Relaxed surfaces of HgTe3Na6 (I4/mmm)

Miller indices refer to the conventional cell with roughly a = 5.2 Å, c = 22.1 Å. A slab's termination, or an adsorbate's site, needn't be the most stable one. Unless it was free, the lattice is the bulk crystal's, which may come from another functional.

A (103) slab (6 Hg, 36 Na and 18 Te atoms), relaxed in r2SCAN+rVV10:
60
Lattice="10.4037 0 0 -2.6009 13.5095 0 0 0 27.5594" pbc="T T F"
Hg 0 0.042 7.061
Na 2.609 1.542 8.595
Na 7.795 1.542 8.595
Na 2.601 10.513 8.566
Na 7.803 10.499 8.555
Na 0 5.956 8.661
Na 5.202 5.958 8.661
Te 0.002 12.06 9.423
Te 5.199 12.059 9.423
Te 7.803 7.448 9.483
Te 2.6 7.451 9.478
Te 0 2.992 9.566
Te 5.202 2.996 9.554
Na 0 0.008 10.599
Na 5.202 0.016 10.583
Na 2.604 4.468 10.617
Na 7.8 4.466 10.62
Na 0.001 9.002 10.557
Na 5.201 9.002 10.557
Hg 2.601 10.5 11.706
Hg 7.803 10.487 11.714
Na 2.601 7.438 12.65
Na -0.001 2.99 12.712
Na 5.203 2.99 12.703
Na 7.803 7.432 12.655
Na 0 12.073 12.686
Na 5.202 12.074 12.687
Te -0.001 0.042 13.804
Te 5.202 0.045 13.8
Te 2.601 4.454 13.755
Te 7.802 4.451 13.76
Te 0 9.003 13.78
Te 5.202 9.003 13.78
Na 2.602 1.506 14.848
Na 7.802 1.506 14.857
Na 0 5.933 14.873
Na 5.202 5.932 14.873
Na 2.601 10.573 14.904
Na 7.803 10.567 14.91
Hg 2.601 7.519 15.846
Hg 7.803 7.506 15.854
Na -0.003 0.028 16.943
Na 5.204 0.03 16.939
Na 2.601 4.488 16.96
Na 7.803 4.48 16.977
Na -0.001 9.004 17.003
Na 5.203 9.004 17.003
Te 2.601 1.504 17.994
Te 7.803 1.5 18.005
Te -0.002 5.946 18.136
Te 5.205 5.946 18.136
Te 2.6 10.558 18.076
Te 7.803 10.555 18.081
Na 0 12.049 18.898
Na 5.201 12.047 18.899
Na -0.008 2.954 18.964
Na 5.21 2.954 18.965
Na 2.601 7.506 19.004
Na 7.803 7.493 18.994
Hg 2.601 4.454 20.498

A (103) slab (3 Hg, 18 Na and 9 Te atoms), relaxed in r2SCAN+rVV10 with the first 10 atoms held:
30
Lattice="5.2019 0 0 -2.6009 13.5095 0 0 0 26.5232" pbc="T T F"
Hg 2.601 10.505 11.656
Na 0 2.999 12.718
Na 2.601 7.466 12.693
Na 0 12.041 12.744
Te 2.601 4.447 13.743
Te 0 0.049 13.817
Te 0 9.003 13.78
Na 2.601 1.497 14.841
Na 0 5.964 14.816
Na 2.601 10.539 14.867
Hg 0 0.033 7.069
Na 2.601 10.504 8.519
Na 2.601 1.549 8.56
Na 0 5.959 8.65
Te 0 12.056 9.448
Te 2.601 7.454 9.49
Te 0 2.999 9.561
Na 0 0.027 10.612
Na 2.601 4.474 10.617
Na 0 8.992 10.56
Hg 2.601 7.495 15.862
Na 0 0.008 16.939
Na 2.601 4.479 16.952
Na 0 8.998 16.995
Te 2.601 1.492 17.998
Te 0 5.945 18.121
Te 2.601 10.54 18.072
Na 0 2.957 18.888
Na 0 12.034 18.879
Na 2.601 7.481 18.981

A (102) slab (5 Hg, 30 Na and 15 Te atoms), relaxed in r2SCAN+rVV10 with the first 17 atoms held:
50
Lattice="5.2019 0 0 0 24.3871 0 0 0 27.3848" pbc="T T F"
Na 0 3.878 12.115
Te 0 9.974 12.115
Na 0 16.071 12.115
Hg 0 22.168 12.115
Te 2.601 5.482 12.872
Na 2.601 11.677 12.918
Na 2.601 23.87 12.918
Te 0 1.164 13.71
Na 0 7.163 13.664
Na 0 19.356 13.664
Na 2.601 2.768 14.467
Hg 2.601 8.865 14.467
Na 2.601 14.962 14.467
Te 2.601 21.058 14.467
Te 0 16.566 15.224
Na 0 10.567 15.27
Na 0 22.761 15.27
Hg 0 24.301 7.039
Na 0 5.942 7.606
Na 2.601 1.65 8.261
Te 2.601 7.531 8.3
Te 0 3.215 9.025
Na 0 9.039 9.008
Na 0 21.59 9.021
Hg 2.601 11.089 9.427
Te 2.601 23.262 9.673
Na 2.601 4.842 9.816
Na 2.601 17.183 9.942
Te 0 18.776 10.515
Na 0 0.537 10.572
Na 0 12.849 10.706
Na 2.601 8.196 11.314
Na 2.601 20.484 11.312
Te 2.601 14.437 11.401
Na 2.601 6.062 16.015
Te 2.601 12.215 16.083
Na 2.601 18.28 16.095
Na 0 13.776 16.551
Na 0 1.69 16.782
Hg 0 20.028 16.767
Te 0 7.743 16.899
Na 2.601 9.375 17.54
Te 2.601 3.341 17.571
Na 2.601 21.646 17.647
Na 0 4.926 18.196
Na 0 17.433 18.415
Te 0 23.365 18.406
Na 2.601 0.574 18.957
Te 2.601 18.888 19.24
Na 0 20.546 19.888

A (101) slab (3 Hg, 18 Na and 9 Te atoms), relaxed in r2SCAN+rVV10 with the first 12 atoms held:
30
Lattice="5.2019 0 0 -2.6009 11.3309 0 0 0 29.1752" pbc="T T F"
Na 0 0.041 11.639
Na 0 3.576 12.473
Te 2.601 5.302 12.88
Na 0 7.111 13.307
Hg 2.601 8.943 13.739
Na 0 10.775 14.171
Te 0 1.252 14.597
Na 2.601 2.979 15.004
Na 2.601 6.514 15.838
Te 0 8.346 16.27
Na 2.601 10.178 16.702
Na 0 2.382 17.536
Na 0 4.7 7.595
Te 2.601 6.377 7.925
Na 0 8.025 8.24
Hg 2.601 10.139 8.221
Na 2.601 0.751 9.174
Te 0 2.383 9.62
Na 2.601 4.136 10.007
Na 2.601 7.679 10.734
Te 0 9.56 11.051
Te 2.601 4.098 18.032
Na 0 5.936 18.469
Hg 2.601 7.772 18.75
Na 0 9.504 19.269
Te 0 0.019 19.658
Na 2.601 1.598 19.842
Na 2.601 5.577 20.936
Te 0 7.187 21.413
Na 2.601 8.928 21.717

A (116) slab (4 Hg, 24 Na and 12 Te atoms), relaxed in r2SCAN+rVV10:
40
Lattice="7.3566 0 0 0 15.601 0 0 0 22.7111" pbc="T T F"
Hg 3.678 2.618 7.069
Na 1.682 -0.001 7.474
Na 5.674 -0.001 7.474
Te 0 12.957 7.501
Te 0 2.627 7.576
Na 1.682 5.207 7.581
Na 5.675 5.207 7.581
Te 0 7.772 7.588
Na 1.654 10.352 7.582
Na 5.703 10.352 7.582
Te 3.678 0.043 9.913
Te 3.678 10.333 9.929
Te 3.678 5.19 10.01
Na 1.832 12.97 10.025
Na 5.524 12.97 10.025
Na 1.824 2.626 10.105
Na 5.532 2.626 10.105
Na 1.828 7.769 10.077
Na 5.529 7.769 10.077
Hg 0 15.574 10.15
Na 1.851 5.212 12.634
Na 5.506 5.212 12.634
Na 1.854 10.355 12.606
Na 5.503 10.355 12.606
Hg 3.678 13.007 12.561
Na 1.846 0.011 12.686
Na 5.511 0.011 12.686
Te 0 7.791 12.701
Te 0 2.648 12.782
Te 0 12.937 12.798
Na 2.024 2.628 15.129
Na 5.332 2.628 15.129
Te 3.678 5.208 15.123
Na 1.997 7.774 15.13
Na 5.36 7.774 15.13
Te 3.678 10.354 15.135
Te 3.678 0.024 15.21
Na 1.996 12.981 15.237
Na 5.36 12.981 15.237
Hg 0 10.363 15.642
